Relaxed structures from a DFT study of Si on Al's site next to a vacancy of Al in AlN (P63mc)

They can include metastable forms and reference structures, such as a clean host or a free molecule. Learned potentials proposed many of the starting structures, and made any amorphous part.

A periodic cell (Al148N150Si, net moment 2 μB), relaxed in DD-r2SCAN (23.6% exact exchange):
299
Lattice="15.468 0 0 -7.734 13.3956 0 0 0 14.8518" pbc="T T T"
Al 0.051 1.8 0.039
Al 3.104 1.793 0.004
Al 6.181 1.792 0.002
Al 9.261 1.769 0.007
Al 12.338 1.762 0.038
Al -1.552 4.45 0
Al 1.549 4.47 0.003
Al 4.641 4.469 0.001
Al 7.733 4.463 0
Al 10.823 4.461 0.004
Al -3.096 7.141 0.001
Al 3.09 7.139 0.003
Al 9.28 7.138 0.002
Al -4.646 9.824 0.002
Al -1.55 9.822 0.003
Al 1.561 9.821 -0.001
Al 7.716 9.782 0.034
Al -6.145 12.535 0.039
Al -3.085 12.503 0.002
Al -0.015 12.519 0.012
N 3.078 12.504 1.777
N 0.013 1.797 1.906
N 3.096 1.788 1.894
N 6.187 1.788 1.892
N 9.279 1.781 1.889
N 12.366 1.782 1.899
N -1.55 4.461 1.891
N 1.547 4.468 1.893
N 4.641 4.467 1.892
N 7.735 4.464 1.89
N 10.826 4.462 1.892
N -3.095 7.142 1.891
N -0.002 7.145 1.889
N 3.091 7.142 1.893
N 6.186 7.147 1.889
N 9.282 7.142 1.892
N -4.64 9.823 1.893
N -1.548 9.824 1.892
N 1.545 9.826 1.884
N 4.635 9.821 1.886
N 7.736 9.817 1.902
N -6.17 12.509 1.906
N -3.089 12.503 1.892
N -0.005 12.506 1.894
N 6.213 12.518 2.054
Al 4.689 11.625 2.418
Al 1.549 0.894 2.496
Al 4.64 0.893 2.48
Al 7.728 0.895 2.482
Al 10.827 0.891 2.469
Al 13.933 0.869 2.475
Al 0.001 3.577 2.485
Al 3.093 3.575 2.478
Al 6.186 3.575 2.478
Al 9.28 3.572 2.477
Al 12.374 3.57 2.481
Al -1.548 6.249 2.474
Al 10.826 6.25 2.478
Al 1.546 6.253 2.478
Al 4.64 6.254 2.476
Al 7.731 6.254 2.474
Al -3.095 8.928 2.477
Al -0.002 8.929 2.474
Al 3.098 8.932 2.471
Al 6.181 8.938 2.478
Al 9.281 8.93 2.482
Al -4.636 11.607 2.486
Al -1.55 11.607 2.481
Al 1.539 11.604 2.461
Al 7.72 11.626 2.473
N 1.549 11.615 4.347
N 4.609 11.605 4.345
N 1.55 0.895 4.381
N 4.642 0.893 4.369
N 7.732 0.894 4.367
N 10.824 0.882 4.352
N 13.922 0.927 4.385
N 0.002 3.581 4.373
N 3.094 3.574 4.369
N 6.187 3.572 4.368
N 9.28 3.569 4.366
N 12.37 3.575 4.369
N 7.733 6.25 4.366
N 10.827 6.249 4.368
N -1.547 6.252 4.366
N 1.546 6.253 4.368
N 4.64 6.252 4.367
N -3.092 8.929 4.367
N 0 8.932 4.364
N 3.088 8.927 4.361
N 6.185 8.931 4.368
N 9.286 8.924 4.371
N -4.63 11.608 4.373
N -1.544 11.609 4.369
N 7.762 11.595 4.386
Al 9.28 1.783 4.948
Al 12.375 1.787 4.949
Al 6.186 7.147 4.95
Al 1.548 9.824 4.943
Al 4.634 9.83 4.937
Al 0.001 12.503 4.948
Al 6.187 12.504 4.874
Al -0.001 1.793 4.958
Al 3.096 1.789 4.955
Al 6.186 1.788 4.955
Al -1.548 4.466 4.953
Al 1.548 4.469 4.954
Al 4.64 4.468 4.952
Al 7.733 4.466 4.952
Al 10.825 4.465 4.953
Al -3.094 7.143 4.952
Al -0.001 7.145 4.951
Al 3.093 7.146 4.95
Al 9.28 7.142 4.952
Al -4.639 9.822 4.953
Al -1.547 9.822 4.953
Al 7.737 9.822 4.953
Al -6.183 12.498 4.957
Al -3.09 12.503 4.956
Al 3.095 12.496 4.954
N 0.003 1.79 6.85
N 3.098 1.789 6.844
N 6.188 1.787 6.845
N 9.278 1.786 6.838
N 12.366 1.788 6.842
N -1.549 4.467 6.844
N 1.548 4.468 6.845
N 4.641 4.466 6.843
N 7.734 4.465 6.843
N 10.825 4.465 6.844
N -3.094 7.143 6.844
N -0.002 7.146 6.844
N 3.092 7.146 6.842
N 6.186 7.142 6.841
N 9.28 7.141 6.843
N -4.639 9.822 6.843
N -1.547 9.823 6.844
N 1.545 9.825 6.835
N 4.637 9.822 6.831
N 7.734 9.817 6.845
N -6.181 12.504 6.849
N -3.09 12.503 6.846
N 0 12.502 6.839
N 3.087 12.503 6.84
N 6.184 12.502 6.806
Al 1.55 0.895 7.421
Al 4.641 0.893 7.428
Al 7.734 0.892 7.426
Al 10.824 0.893 7.421
Al 13.919 0.885 7.405
Al -0.001 3.575 7.426
Al 3.094 3.574 7.428
Al 6.187 3.573 7.428
Al 9.279 3.571 7.427
Al 12.373 3.572 7.425
Al -1.548 6.251 7.428
Al 1.547 6.254 7.427
Al 4.639 6.253 7.426
Al 7.732 6.252 7.426
Al 10.826 6.251 7.427
Al -3.094 8.929 7.428
Al 0.001 8.931 7.427
Al 3.094 8.934 7.423
Al 6.183 8.93 7.419
Al 9.281 8.929 7.424
Al -4.638 11.608 7.426
Al -1.545 11.609 7.427
Al 1.545 11.608 7.425
Al 4.646 11.61 7.403
Al 7.726 11.612 7.404
N 1.551 0.896 9.31
N 4.641 0.893 9.319
N 7.734 0.892 9.321
N 10.821 0.894 9.309
N 13.917 0.889 9.31
N -0.002 3.576 9.316
N 3.093 3.574 9.319
N 6.186 3.573 9.319
N 9.279 3.57 9.32
N 12.373 3.572 9.317
N 10.827 6.25 9.319
N -1.548 6.251 9.321
N 1.545 6.253 9.319
N 4.639 6.252 9.317
N 7.732 6.251 9.319
N -3.094 8.929 9.32
N 0.001 8.931 9.321
N 3.09 8.934 9.316
N 6.181 8.929 9.31
N 9.283 8.927 9.314
N -4.637 11.607 9.316
N -1.546 11.609 9.32
N 1.542 11.607 9.313
N 4.639 11.608 9.297
N 7.729 11.611 9.307
Al 0.001 1.786 9.882
Al 3.093 1.787 9.9
Al 6.186 1.787 9.901
Al 9.28 1.784 9.902
Al 12.369 1.784 9.886
Al -1.548 4.464 9.903
Al 1.546 4.467 9.901
Al 4.639 4.467 9.901
Al 7.733 4.466 9.902
Al 10.826 4.464 9.901
Al -3.095 7.143 9.903
Al -0.001 7.144 9.903
Al 3.093 7.148 9.901
Al 6.185 7.147 9.9
Al 9.279 7.144 9.901
Al -4.642 9.822 9.901
Al -1.548 9.822 9.902
Al 1.548 9.825 9.906
Al 4.639 9.828 9.9
Al 7.731 9.819 9.882
Al -6.186 12.504 9.882
Al -3.094 12.502 9.901
Al 0.001 12.501 9.903
Al 3.094 12.5 9.879
Al 6.178 12.496 9.889
N 0.003 1.783 11.771
N 3.094 1.787 11.793
N 6.186 1.787 11.792
N 9.283 1.781 11.803
N 12.361 1.777 11.782
N -1.551 4.458 11.797
N 1.545 4.465 11.792
N 4.639 4.467 11.793
N 7.734 4.464 11.796
N 10.826 4.461 11.794
N -3.095 7.142 11.795
N -0.003 7.145 11.796
N 3.091 7.147 11.791
N 6.185 7.146 11.793
N 9.28 7.142 11.793
N -4.644 9.823 11.794
N -1.549 9.823 11.794
N 1.547 9.833 11.806
N 4.64 9.83 11.788
N 7.731 9.817 11.77
N -6.186 12.507 11.771
N -3.093 12.503 11.793
N 0.003 12.5 11.801
N 3.086 12.507 11.756
N 6.173 12.493 11.795
Al 13.921 0.879 12.321
Al 7.725 11.61 12.32
Al 1.545 0.891 12.368
Al 4.639 0.893 12.375
Al 7.728 0.893 12.375
Al 10.825 0.869 12.353
Al 0 3.565 12.374
Al 3.092 3.574 12.376
Al 6.185 3.574 12.376
Al 9.28 3.57 12.376
Al 12.369 3.561 12.375
Al -1.549 6.247 12.378
Al 10.825 6.249 12.375
Al 1.547 6.252 12.377
Al 4.638 6.254 12.375
Al 7.731 6.253 12.376
Al -3.097 8.929 12.377
Al -0.001 8.932 12.377
Al 3.1 8.934 12.385
Al 6.182 8.938 12.371
Al 9.273 8.931 12.374
Al -4.645 11.612 12.373
Al -1.548 11.607 12.375
Al 1.562 11.621 12.368
Al 4.617 11.617 12.418
N 13.93 1.12 14.187
N 7.947 11.495 14.186
N 4.38 11.576 14.24
N 10.81 0.776 14.293
N 1.559 0.898 14.265
N 4.643 0.893 14.268
N 7.723 0.895 14.267
N 12.355 3.544 14.27
N 0.005 3.573 14.267
N 3.095 3.575 14.269
N 6.186 3.573 14.267
N 9.285 3.551 14.27
N -1.551 6.244 14.27
N 1.542 6.249 14.267
N 10.826 6.243 14.268
N 4.638 6.25 14.266
N 7.73 6.251 14.269
N -3.096 8.929 14.269
N 0.003 8.943 14.269
N 3.082 8.908 14.271
N 6.168 8.946 14.263
N 9.277 8.921 14.267
N -4.628 11.612 14.267
N -1.537 11.609 14.268
N 1.582 11.672 14.303
Si 3.094 12.468 14.845
Al -0.001 7.145 14.85
Al 6.176 7.152 14.85
Al 4.617 9.86 14.85

A periodic cell (Al148N150Si, charge -1, net moment 1 μB), relaxed in DD-r2SCAN (23.6% exact exchange):
299
Lattice="15.468 0 0 -7.734 13.3956 0 0 0 14.8518" pbc="T T T"
Al 6.167 1.775 0.013
Al 9.272 1.783 0.005
Al 12.375 1.787 0.004
Al -1.548 4.466 0.001
Al 1.547 4.467 0.002
Al 4.64 4.459 0.001
Al 7.729 4.464 0.002
Al 10.824 4.469 0.004
Al 0 7.148 0.001
Al 3.094 7.146 0.001
Al 6.188 7.147 0.002
Al 1.546 9.827 0.001
Al 4.642 9.827 0.001
Al -6.179 12.522 0.047
Al -0.017 12.495 0.011
Al 3.091 12.502 0.003
Al 6.196 12.498 0.011
Al -3.095 12.495 0.056
N -4.637 9.575 1.804
N -2.947 12.563 1.839
N 2.983 1.74 1.916
N 0.07 1.79 1.928
N 6.165 1.811 1.899
N 9.277 1.789 1.894
N 12.388 1.791 1.895
N -1.542 4.459 1.893
N 1.547 4.474 1.893
N 4.624 4.454 1.894
N 7.729 4.47 1.893
N 10.826 4.47 1.895
N -3.084 7.14 1.892
N 0.005 7.143 1.893
N 3.096 7.144 1.892
N 6.185 7.148 1.894
N 9.271 7.146 1.892
N -1.527 9.817 1.885
N 1.557 9.82 1.892
N 4.639 9.824 1.892
N 7.735 9.848 1.889
N 0.034 12.495 1.895
N 3.096 12.505 1.892
N 6.155 12.501 1.896
N -6.374 12.714 1.862
Al 4.622 0.821 2.473
Si 1.525 0.872 2.467
Al 7.711 0.884 2.466
Al 10.826 0.893 2.473
Al 13.929 0.879 2.474
Al 0.009 3.593 2.487
Al 3.076 3.565 2.48
Al 6.181 3.571 2.481
Al 9.275 3.573 2.476
Al 12.373 3.576 2.478
Al -1.541 6.25 2.477
Al 4.638 6.248 2.476
Al 1.551 6.258 2.478
Al 7.73 6.25 2.478
Al 10.827 6.262 2.477
Al -3.039 8.93 2.507
Al 0.008 8.936 2.477
Al 3.097 8.93 2.477
Al 6.189 8.944 2.475
Al 9.236 8.93 2.511
Al -1.567 11.626 2.47
Al 1.552 11.61 2.479
Al 4.632 11.61 2.48
Al 7.747 11.65 2.477
N 1.536 0.906 4.253
N 4.634 0.899 4.364
N 7.731 0.894 4.363
N 10.828 0.895 4.366
N 13.921 0.896 4.362
N 0 3.579 4.37
N 3.088 3.571 4.364
N 6.185 3.577 4.371
N 9.279 3.574 4.368
N 12.374 3.574 4.369
N -1.544 6.248 4.368
N 7.732 6.25 4.369
N 1.549 6.252 4.369
N 4.639 6.25 4.367
N 10.827 6.252 4.37
N -3.083 8.92 4.378
N 0.005 8.928 4.37
N 3.096 8.929 4.369
N 6.188 8.932 4.368
N 9.271 8.922 4.38
N -1.529 11.602 4.371
N 1.555 11.608 4.372
N 4.635 11.609 4.371
N 7.719 11.611 4.366
N -4.644 11.587 4.64
Al -0.007 1.791 4.936
Al 3.1 1.777 4.93
Al 6.178 1.78 4.941
Al 9.275 1.784 4.946
Al 12.372 1.787 4.949
Al -6.166 12.473 4.911
Al -3.113 12.478 4.917
Al -0.003 12.5 4.945
Al 6.186 12.5 4.95
Al -1.55 4.468 4.956
Al 1.548 4.469 4.955
Al 4.639 4.463 4.95
Al 7.731 4.464 4.953
Al 10.824 4.466 4.952
Al -3.092 7.144 4.958
Al 0 7.147 4.953
Al 3.095 7.146 4.953
Al 6.187 7.147 4.951
Al 9.279 7.143 4.959
Al -4.638 9.834 4.964
Al -1.546 9.833 4.957
Al 1.548 9.825 4.952
Al 4.642 9.825 4.953
Al 7.737 9.834 4.957
Al 3.092 12.503 4.954
N 0.001 1.791 6.822
N 3.079 1.784 6.821
N 6.189 1.794 6.836
N 9.281 1.787 6.84
N 12.374 1.788 6.841
N -1.547 4.463 6.845
N 1.546 4.468 6.842
N 4.636 4.465 6.841
N 7.732 4.464 6.844
N 10.827 4.463 6.844
N -3.089 7.131 6.847
N 0.002 7.141 6.845
N 3.094 7.144 6.845
N 6.184 7.144 6.843
N 9.274 7.133 6.848
N -1.544 9.819 6.849
N 1.55 9.822 6.844
N 4.639 9.823 6.845
N 7.732 9.825 6.847
N -6.232 12.539 6.836
N 0.012 12.504 6.841
N 3.094 12.505 6.845
N 6.174 12.506 6.84
N -4.641 9.768 6.874
N -3.054 12.524 6.85
Al -4.641 11.611 7.288
Al 1.54 0.894 7.431
Al 4.642 0.891 7.411
Al 7.73 0.893 7.419
Al 10.826 0.894 7.426
Al 13.922 0.893 7.419
Al 0 3.572 7.423
Al 3.091 3.567 7.419
Al 6.186 3.57 7.424
Al 9.279 3.571 7.426
Al 12.373 3.572 7.428
Al -1.545 6.248 7.43
Al 4.639 6.25 7.428
Al 7.73 6.248 7.429
Al 1.547 6.252 7.43
Al 10.827 6.25 7.428
Al -3.092 8.922 7.434
Al 0.001 8.931 7.426
Al 3.094 8.931 7.428
Al 6.188 8.932 7.427
Al 9.279 8.922 7.435
Al -1.543 11.615 7.42
Al 1.547 11.611 7.425
Al 4.638 11.611 7.428
Al 7.73 11.619 7.42
N 1.543 0.903 9.317
N 4.637 0.903 9.306
N 7.733 0.895 9.312
N 10.827 0.895 9.319
N 13.921 0.896 9.312
N -0.001 3.572 9.315
N 3.092 3.574 9.311
N 6.185 3.574 9.317
N 9.279 3.572 9.319
N 12.374 3.572 9.321
N -1.544 6.248 9.321
N 1.548 6.25 9.321
N 7.73 6.249 9.32
N 10.827 6.248 9.319
N 4.639 6.25 9.32
N -3.087 8.923 9.324
N 0.006 8.927 9.316
N 3.094 8.93 9.32
N 6.183 8.928 9.318
N 9.271 8.924 9.325
N -4.645 11.611 9.255
N -1.54 11.607 9.313
N 1.549 11.61 9.317
N 4.639 11.611 9.32
N 7.726 11.609 9.312
Al -0.002 1.786 9.902
Al 3.095 1.787 9.895
Al 6.183 1.783 9.897
Al 9.277 1.785 9.903
Al 12.375 1.785 9.904
Al -1.546 4.464 9.904
Al 1.547 4.463 9.902
Al 4.639 4.463 9.902
Al 7.731 4.463 9.904
Al 10.825 4.465 9.904
Al -3.094 7.143 9.902
Al 0 7.145 9.903
Al 3.094 7.144 9.904
Al 6.186 7.145 9.904
Al 9.279 7.143 9.902
Al -4.641 9.839 9.868
Al -1.544 9.825 9.894
Al 1.547 9.825 9.902
Al 4.64 9.825 9.903
Al 7.731 9.827 9.898
Al -6.178 12.496 9.868
Al -3.106 12.498 9.862
Al -0.002 12.504 9.898
Al 3.092 12.503 9.903
Al 6.189 12.504 9.902
N -0.006 1.789 11.79
N 3.093 1.791 11.78
N 6.186 1.785 11.787
N 9.278 1.786 11.796
N 12.375 1.785 11.798
N -1.546 4.464 11.797
N 1.546 4.464 11.796
N 4.637 4.464 11.795
N 7.731 4.464 11.795
N 10.826 4.464 11.796
N -3.094 7.139 11.791
N 0.001 7.144 11.794
N 3.094 7.144 11.795
N 6.186 7.145 11.795
N 9.28 7.14 11.791
N -4.64 9.83 11.773
N -1.541 9.821 11.779
N 1.548 9.824 11.792
N 4.64 9.825 11.794
N 7.729 9.827 11.787
N -6.187 12.503 11.763
N -3.098 12.504 11.763
N 0.001 12.506 11.785
N 3.094 12.504 11.794
N 6.188 12.507 11.794
Al 1.548 0.888 12.355
Al 4.636 0.886 12.371
Al 7.727 0.89 12.382
Al 10.825 0.893 12.381
Al 13.924 0.893 12.385
Al 0 3.569 12.382
Al 3.093 3.566 12.38
Al 6.185 3.566 12.38
Al 9.278 3.571 12.381
Al 12.373 3.572 12.38
Al -1.547 6.253 12.379
Al 1.546 6.252 12.378
Al 4.641 6.25 12.38
Al 7.733 6.251 12.379
Al 10.827 6.253 12.379
Al -3.092 8.935 12.355
Al -0.001 8.934 12.376
Al 3.093 8.933 12.378
Al 6.189 8.934 12.379
Al 9.281 8.935 12.357
Al -4.642 11.62 12.37
Al -1.554 11.612 12.364
Al 1.542 11.612 12.379
Al 4.642 11.612 12.379
Al 7.743 11.615 12.376
N 1.546 0.901 14.23
N -3.088 8.932 14.242
N 9.277 8.932 14.244
N -1.545 11.601 14.238
N 4.624 0.901 14.252
N 7.725 0.892 14.273
N 10.827 0.896 14.273
N 13.929 0.898 14.284
N -0.001 3.568 14.278
N 3.09 3.566 14.278
N 6.184 3.57 14.268
N 9.279 3.573 14.271
N 12.373 3.574 14.271
N 4.64 6.249 14.272
N -1.546 6.251 14.27
N 1.548 6.251 14.269
N 7.733 6.252 14.269
N 10.827 6.255 14.271
N 0.004 8.929 14.266
N 3.096 8.931 14.268
N 6.189 8.933 14.27
N -4.651 11.622 14.259
N 1.547 11.611 14.266
N 4.642 11.613 14.267
N 7.741 11.613 14.263
Al 0.022 1.776 14.848
Al 3.079 1.767 14.835
Al -4.637 9.846 14.795
Al -1.548 9.833 14.846
Al 7.742 9.834 14.846
Al -3.093 7.156 14.85
Al 9.28 7.155 14.85

A periodic cell (Al148N150Si, charge -2), relaxed in DD-r2SCAN (23.6% exact exchange):
299
Lattice="15.468 0 0 -7.734 13.3956 0 0 0 14.8518" pbc="T T T"
Al 6.165 1.773 0.015
Al 9.271 1.783 0.008
Al 12.377 1.787 0.007
Al -1.548 4.469 0.004
Al 1.546 4.467 0.004
Al 4.64 4.459 0.003
Al 7.73 4.466 0.005
Al 10.824 4.473 0.008
Al -0.004 7.149 0.003
Al 3.094 7.146 0.002
Al 6.192 7.147 0.004
Al -3.098 7.167 0.015
Al 9.283 7.165 0.014
Al -1.559 9.829 -0.001
Al 1.543 9.825 0.004
Al 4.645 9.825 0.004
Al 7.752 9.829 -0.001
Al -0.022 12.492 0.015
Al 3.092 12.5 0.006
Al 6.203 12.494 0.014
Al -4.639 9.834 0.062
Al -6.164 12.509 0.054
Al -3.104 12.487 0.062
N -4.643 9.623 1.838
N -2.925 12.594 1.838
N 2.983 1.747 1.917
N 0.07 1.794 1.93
N 6.17 1.821 1.9
N 9.277 1.786 1.897
N 12.39 1.787 1.898
N -1.537 4.451 1.895
N 1.548 4.475 1.895
N 4.623 4.455 1.896
N 7.725 4.463 1.895
N 10.827 4.462 1.897
N -3.066 7.111 1.897
N 0.009 7.14 1.894
N 3.095 7.144 1.893
N 6.179 7.143 1.895
N 9.25 7.113 1.898
N -1.533 9.813 1.885
N 1.555 9.817 1.895
N 4.64 9.82 1.894
N 7.734 9.839 1.887
N 0.037 12.493 1.897
N 3.098 12.502 1.895
N 6.159 12.498 1.898
N -6.378 12.725 1.865
Al 4.629 0.834 2.474
Si 1.524 0.876 2.467
Al 7.708 0.881 2.466
Al 10.827 0.891 2.474
Al 13.933 0.875 2.474
Al 0.01 3.594 2.488
Al 3.076 3.567 2.482
Al 6.182 3.575 2.483
Al 9.275 3.574 2.476
Al 12.374 3.576 2.478
Al -1.541 6.248 2.479
Al 4.637 6.249 2.477
Al 7.728 6.247 2.481
Al 1.549 6.26 2.479
Al 10.826 6.271 2.468
Al -0.008 8.935 2.475
Al 3.097 8.93 2.478
Al 6.202 8.94 2.473
Al 9.312 8.945 2.468
Al -3.121 8.951 2.464
Al -1.579 11.617 2.465
Al 1.551 11.607 2.479
Al 4.637 11.606 2.479
Al 7.762 11.635 2.472
N 1.535 0.914 4.255
N 4.637 0.909 4.367
N 7.731 0.894 4.365
N 10.829 0.893 4.368
N 13.923 0.895 4.364
N 0.001 3.58 4.373
N 3.088 3.573 4.367
N 6.184 3.579 4.374
N 9.278 3.572 4.369
N 12.375 3.572 4.37
N -1.538 6.243 4.372
N 7.725 6.245 4.374
N 10.827 6.248 4.368
N 1.55 6.252 4.371
N 4.637 6.25 4.369
N -3.079 8.917 4.37
N 0.007 8.927 4.37
N 3.096 8.928 4.371
N 6.185 8.93 4.368
N 9.267 8.917 4.371
N -1.528 11.604 4.37
N 1.557 11.607 4.373
N 4.636 11.608 4.372
N 7.721 11.611 4.363
N -4.641 11.611 4.766
Al -0.007 1.793 4.938
Al 3.101 1.779 4.933
Al 6.181 1.785 4.944
Al 9.275 1.784 4.946
Al 12.373 1.786 4.949
Al 10.825 4.469 4.948
Al -3.092 7.149 4.943
Al 9.278 7.148 4.944
Al -4.639 9.829 4.923
Al -1.555 9.827 4.942
Al 7.746 9.827 4.942
Al -6.179 12.485 4.921
Al -3.097 12.492 4.926
Al -0.003 12.497 4.943
Al 6.188 12.497 4.947
Al -1.55 4.469 4.957
Al 1.547 4.471 4.957
Al 4.64 4.465 4.952
Al 7.731 4.465 4.955
Al -0.001 7.148 4.952
Al 3.095 7.146 4.954
Al 6.188 7.147 4.95
Al 1.546 9.823 4.951
Al 4.643 9.823 4.951
Al 3.093 12.502 4.953
N -0.001 1.796 6.825
N 3.079 1.786 6.824
N 6.193 1.8 6.839
N 9.283 1.787 6.841
N 12.374 1.787 6.842
N -1.547 4.462 6.847
N 1.546 4.469 6.845
N 4.637 4.466 6.844
N 7.733 4.463 6.847
N 10.827 4.461 6.842
N -3.086 7.127 6.84
N 0.003 7.141 6.845
N 3.094 7.144 6.846
N 6.183 7.143 6.844
N 9.273 7.128 6.841
N -1.541 9.82 6.843
N 1.551 9.822 6.845
N 4.638 9.823 6.845
N 7.73 9.826 6.841
N 0.018 12.505 6.84
N 3.095 12.505 6.846
N 6.17 12.506 6.839
N -6.255 12.554 6.842
N -4.641 9.752 6.858
N -3.03 12.539 6.857
Al -4.64 11.61 7.197
Al 1.537 0.898 7.437
Al 4.646 0.895 7.418
Al 7.731 0.892 7.42
Al 10.826 0.894 7.427
Al 13.923 0.892 7.42
Al -0.001 3.574 7.426
Al 3.091 3.568 7.422
Al 6.187 3.573 7.427
Al 9.28 3.571 7.426
Al 12.372 3.572 7.428
Al -1.547 6.25 7.426
Al 7.733 6.249 7.426
Al 1.547 6.253 7.431
Al 4.64 6.251 7.429
Al 10.827 6.252 7.42
Al -3.094 8.921 7.419
Al -0.002 8.932 7.422
Al 3.094 8.931 7.429
Al 6.191 8.933 7.424
Al 9.281 8.921 7.42
Al -1.538 11.614 7.42
Al 1.549 11.61 7.425
Al 4.638 11.61 7.428
Al 7.726 11.617 7.42
N -4.644 11.612 9.223
N 1.543 0.907 9.32
N 4.638 0.908 9.309
N 7.734 0.895 9.314
N 10.828 0.895 9.32
N 13.921 0.896 9.313
N -0.001 3.573 9.317
N 3.092 3.576 9.313
N 6.186 3.575 9.319
N 9.28 3.571 9.32
N 12.374 3.571 9.321
N -1.545 6.248 9.319
N 7.73 6.248 9.318
N 10.827 6.248 9.313
N 1.548 6.25 9.322
N 4.639 6.251 9.321
N -3.084 8.922 9.312
N 0.006 8.927 9.314
N 3.095 8.93 9.32
N 6.182 8.928 9.316
N 9.269 8.923 9.313
N -1.536 11.606 9.313
N 1.55 11.61 9.318
N 4.639 11.611 9.321
N 7.723 11.608 9.311
Al -4.641 9.845 9.849
Al -3.113 12.492 9.849
Al -0.001 1.786 9.906
Al 3.095 1.787 9.899
Al 6.184 1.783 9.9
Al 9.277 1.785 9.905
Al 12.375 1.785 9.906
Al -1.547 4.466 9.906
Al 1.547 4.463 9.904
Al 4.639 4.464 9.904
Al 7.732 4.465 9.905
Al 10.826 4.468 9.905
Al -3.096 7.147 9.899
Al -0.002 7.146 9.903
Al 3.094 7.145 9.905
Al 6.188 7.146 9.903
Al 9.281 7.147 9.899
Al -1.547 9.823 9.892
Al 1.545 9.824 9.902
Al 4.642 9.824 9.904
Al 7.734 9.825 9.896
Al -6.169 12.489 9.856
Al -0.003 12.502 9.9
Al 3.093 12.502 9.905
Al 6.192 12.503 9.904
N -0.005 1.788 11.792
N 3.093 1.791 11.782
N 6.187 1.785 11.789
N 9.279 1.786 11.797
N 12.375 1.785 11.8
N -1.546 4.464 11.797
N 1.546 4.464 11.798
N 4.637 4.464 11.796
N 7.732 4.464 11.795
N 10.826 4.465 11.796
N -3.095 7.14 11.786
N 0 7.144 11.793
N 3.094 7.144 11.796
N 6.186 7.145 11.794
N 9.281 7.141 11.785
N -4.64 9.83 11.752
N -1.543 9.821 11.775
N 1.548 9.824 11.792
N 4.641 9.824 11.794
N 7.73 9.826 11.782
N -6.184 12.5 11.756
N -3.1 12.501 11.755
N 0.002 12.506 11.786
N 3.094 12.503 11.796
N 6.189 12.507 11.796
Al 1.55 0.88 12.356
Al 4.635 0.88 12.37
Al 7.727 0.889 12.385
Al 10.825 0.892 12.384
Al 13.925 0.891 12.388
Al -0.001 3.569 12.384
Al 3.093 3.565 12.383
Al 6.186 3.566 12.382
Al 9.279 3.573 12.383
Al 12.373 3.574 12.383
Al -1.552 6.257 12.382
Al 1.545 6.253 12.38
Al 4.642 6.251 12.381
Al 7.738 6.255 12.382
Al 10.827 6.258 12.384
Al -3.1 8.94 12.365
Al -0.006 8.935 12.378
Al 3.093 8.934 12.38
Al 6.194 8.934 12.38
Al 9.289 8.939 12.366
Al -4.64 11.608 12.38
Al -1.559 11.61 12.364
Al 1.541 11.611 12.381
Al 4.644 11.611 12.382
Al 7.749 11.612 12.377
N 1.547 0.897 14.231
N -3.085 8.931 14.237
N 9.272 8.931 14.237
N -1.545 11.601 14.236
N 4.624 0.902 14.25
N 7.726 0.892 14.275
N 10.828 0.895 14.275
N 13.93 0.897 14.286
N 0 3.567 14.279
N 3.09 3.567 14.28
N 6.184 3.57 14.269
N 9.279 3.572 14.273
N 12.373 3.573 14.273
N -1.546 6.25 14.269
N 4.64 6.249 14.272
N 1.547 6.251 14.269
N 7.733 6.25 14.268
N 10.827 6.254 14.272
N 0.005 8.928 14.265
N 3.095 8.931 14.269
N 6.187 8.931 14.269
N -4.648 11.613 14.257
N 1.547 11.61 14.268
N 4.643 11.612 14.269
N 7.743 11.613 14.263
Al 0.025 1.773 14.849
Al 3.079 1.764 14.835
